Relaxed structures from a DFT study of a single Mo adatom on Mo(110) with Co in a quarter of its top layer

They can include metastable forms and reference structures, such as a clean host or a free molecule. Learned potentials proposed many of the starting structures, and made any amorphous part.

A clean slab (Co4Mo60, net moment 8.1 μB), relaxed in r2SCAN+rVV10 with the first 32 atoms held:
64
Lattice="10.8887 0 0 -3.6296 10.266 0 0 0 22.2" pbc="T T F"
Mo 0 0 2
Mo 2.722 0 2
Mo 5.444 0 2
Mo 8.166 0 2
Mo -0.907 2.567 2
Mo 1.815 2.567 2
Mo 4.537 2.567 2
Mo 7.259 2.567 2
Mo -1.815 5.133 2
Mo 0.907 5.133 2
Mo 3.63 5.133 2
Mo 6.352 5.133 2
Mo -2.722 7.699 2
Mo 0 7.699 2
Mo 2.722 7.699 2
Mo 5.444 7.699 2
Mo 0.907 1.283 4.223
Mo 3.63 1.283 4.223
Mo 6.352 1.283 4.223
Mo 9.074 1.283 4.223
Mo 0 3.85 4.223
Mo 2.722 3.85 4.223
Mo 5.444 3.85 4.223
Mo 8.166 3.85 4.223
Mo -0.907 6.416 4.223
Mo 1.815 6.416 4.223
Mo 4.537 6.416 4.223
Mo 7.259 6.416 4.223
Mo -1.815 8.983 4.223
Mo 0.907 8.983 4.223
Mo 3.63 8.983 4.223
Mo 6.352 8.983 4.223
Mo 1.826 2.582 6.447
Mo 7.27 2.582 6.447
Mo 3.619 5.117 6.447
Mo 9.063 5.117 6.447
Mo 0.011 7.715 6.447
Mo 5.455 7.715 6.447
Mo 1.804 10.251 6.447
Mo 7.248 10.251 6.447
Mo 2.686 0.026 6.473
Mo 8.13 0.026 6.473
Mo -0.871 2.541 6.473
Mo 4.573 2.541 6.473
Mo 0.871 5.159 6.473
Mo 6.315 5.159 6.473
Mo -2.686 7.674 6.473
Mo 2.759 7.674 6.473
Co 0.907 1.283 8.49
Mo 3.63 1.283 8.549
Co 6.352 1.283 8.49
Mo 9.074 1.283 8.549
Mo 0 3.85 8.549
Mo 2.722 3.85 8.538
Mo 5.444 3.85 8.549
Mo 8.166 3.85 8.538
Co -0.907 6.416 8.49
Mo 1.815 6.416 8.549
Co 4.537 6.416 8.49
Mo 7.259 6.416 8.549
Mo -1.815 8.983 8.549
Mo 0.907 8.983 8.538
Mo 3.63 8.983 8.549
Mo 6.352 8.983 8.538

A clean slab (Co4Mo60, net moment 5.2 μB), relaxed in PBEsol with the first 32 atoms held:
64
Lattice="10.8412 0 0 -3.6138 10.2212 0 0 0 22.1032" pbc="T T F"
Mo 0 0 1.991
Mo 2.71 0 1.991
Mo 5.421 0 1.991
Mo 8.131 0 1.991
Mo -0.903 2.555 1.991
Mo 1.807 2.555 1.991
Mo 4.517 2.555 1.991
Mo 7.228 2.555 1.991
Mo -1.807 5.111 1.991
Mo 0.903 5.111 1.991
Mo 3.614 5.111 1.991
Mo 6.324 5.111 1.991
Mo -2.71 7.666 1.991
Mo 0 7.666 1.991
Mo 2.71 7.666 1.991
Mo 5.421 7.666 1.991
Mo 0.903 1.278 4.204
Mo 3.614 1.278 4.204
Mo 6.324 1.278 4.204
Mo 9.034 1.278 4.204
Mo 0 3.833 4.204
Mo 2.71 3.833 4.204
Mo 5.421 3.833 4.204
Mo 8.131 3.833 4.204
Mo -0.903 6.388 4.204
Mo 1.807 6.388 4.204
Mo 4.517 6.388 4.204
Mo 7.228 6.388 4.204
Mo -1.807 8.944 4.204
Mo 0.903 8.944 4.204
Mo 3.614 8.944 4.204
Mo 6.324 8.944 4.204
Mo 2.68 0.021 6.445
Mo 8.101 0.021 6.445
Mo -0.873 2.534 6.445
Mo 4.547 2.534 6.445
Mo 1.821 2.576 6.41
Mo 7.242 2.576 6.41
Mo 0.873 5.132 6.445
Mo 3.599 5.09 6.41
Mo 6.294 5.132 6.445
Mo 9.02 5.09 6.41
Mo -2.68 7.645 6.445
Mo 2.74 7.645 6.445
Mo 0.015 7.687 6.41
Mo 5.435 7.687 6.41
Mo 1.792 10.2 6.41
Mo 7.213 10.2 6.41
Co 0.903 1.278 8.326
Co 6.324 1.278 8.326
Co -0.903 6.388 8.326
Co 4.517 6.388 8.326
Mo 3.614 1.278 8.518
Mo 9.034 1.278 8.518
Mo 0 3.833 8.518
Mo 2.71 3.833 8.488
Mo 5.421 3.833 8.518
Mo 8.131 3.833 8.488
Mo 1.807 6.388 8.518
Mo 7.228 6.388 8.518
Mo -1.807 8.944 8.518
Mo 0.903 8.944 8.488
Mo 3.614 8.944 8.518
Mo 6.324 8.944 8.488

A clean slab (Co4Mo60, net moment 6.8 μB), relaxed in RPBE with the first 32 atoms held:
64
Lattice="10.9981 0 0 -3.666 10.3691 0 0 0 22.4231" pbc="T T F"
Mo 0 0 2.02
Mo 2.749 0 2.02
Mo 5.499 0 2.02
Mo 8.249 0 2.02
Mo -0.916 2.592 2.02
Mo 1.833 2.592 2.02
Mo 4.583 2.592 2.02
Mo 7.332 2.592 2.02
Mo -1.833 5.185 2.02
Mo 0.916 5.185 2.02
Mo 3.666 5.185 2.02
Mo 6.416 5.185 2.02
Mo -2.749 7.777 2.02
Mo 0 7.777 2.02
Mo 2.75 7.777 2.02
Mo 5.499 7.777 2.02
Mo 0.916 1.296 4.265
Mo 3.666 1.296 4.265
Mo 6.416 1.296 4.265
Mo 9.165 1.296 4.265
Mo 0 3.888 4.265
Mo 2.749 3.888 4.265
Mo 5.499 3.888 4.265
Mo 8.249 3.888 4.265
Mo -0.916 6.481 4.265
Mo 1.833 6.481 4.265
Mo 4.582 6.481 4.265
Mo 7.332 6.481 4.265
Mo -1.833 9.073 4.265
Mo 0.916 9.073 4.265
Mo 3.666 9.073 4.265
Mo 6.416 9.073 4.265
Mo 2.713 0.026 6.544
Mo 8.212 0.026 6.544
Mo -0.88 2.567 6.544
Mo 1.847 2.613 6.506
Mo 4.619 2.567 6.544
Mo 7.346 2.613 6.506
Mo 0.88 5.21 6.544
Mo 3.652 5.164 6.506
Mo 6.379 5.21 6.544
Mo 9.151 5.164 6.506
Mo -2.713 7.751 6.544
Mo 0.014 7.797 6.506
Mo 2.786 7.751 6.544
Mo 5.514 7.797 6.506
Mo 1.819 10.349 6.506
Mo 7.318 10.349 6.506
Co 0.916 1.296 8.51
Co 6.416 1.296 8.51
Co -0.916 6.481 8.51
Co 4.582 6.481 8.51
Mo 3.666 1.296 8.636
Mo 9.165 1.296 8.636
Mo 0 3.888 8.636
Mo 2.749 3.888 8.611
Mo 5.499 3.888 8.636
Mo 8.249 3.888 8.611
Mo 1.833 6.481 8.636
Mo 7.332 6.481 8.636
Mo -1.833 9.073 8.636
Mo 0.916 9.073 8.611
Mo 3.666 9.073 8.636
Mo 6.416 9.073 8.611
